Relaxed structures: F-43m SiC(110) on F-43m BP(110)

1 cell of SiC(110) on 1 of BP(110), with [1-10] along [1-10]; the film is strained by +4.1% and +4.1% in the plane and −1.0% along its normal. The learned potential PET-MAD placed the film on the substrate, for up to three pairs of terminations. DFT then relaxed up to 6 Å on each side of the interface, with the rest of the substrate held and the rest of the film rigid, and the same atoms of each slab alone.

The strained slab of F-43m SiC(110) alone (12 C and 12 Si atoms), relaxed in r2SCAN+rVV10:
24
Lattice="3.201 0 0 0 4.527 0 0 0 30.24" pbc="T T F"
C 3.197 0.987 6.818
Si 1.597 1.804 6.998
C 1.597 3.201 8.228
Si 3.198 4.28 8.204
C 3.198 0.88 9.788
Si 1.597 2 9.794
C 1.598 3.158 11.307
Si 3.198 4.277 11.306
C 3.199 0.891 12.835
Si 1.597 2.008 12.835
C 1.598 3.154 14.357
Si 3.198 4.271 14.357
C 3.199 0.891 15.88
Si 1.597 2.008 15.88
C 1.598 3.154 17.402
Si 3.198 4.271 17.402
C 3.195 0.895 18.926
Si 1.595 2.011 18.924
C 1.593 3.149 20.447
Si 3.194 4.268 20.426
C 3.195 0.934 22.005
Si 1.594 2.01 22.02
Si 3.192 4.05 23.211
C 1.595 3.255 23.4
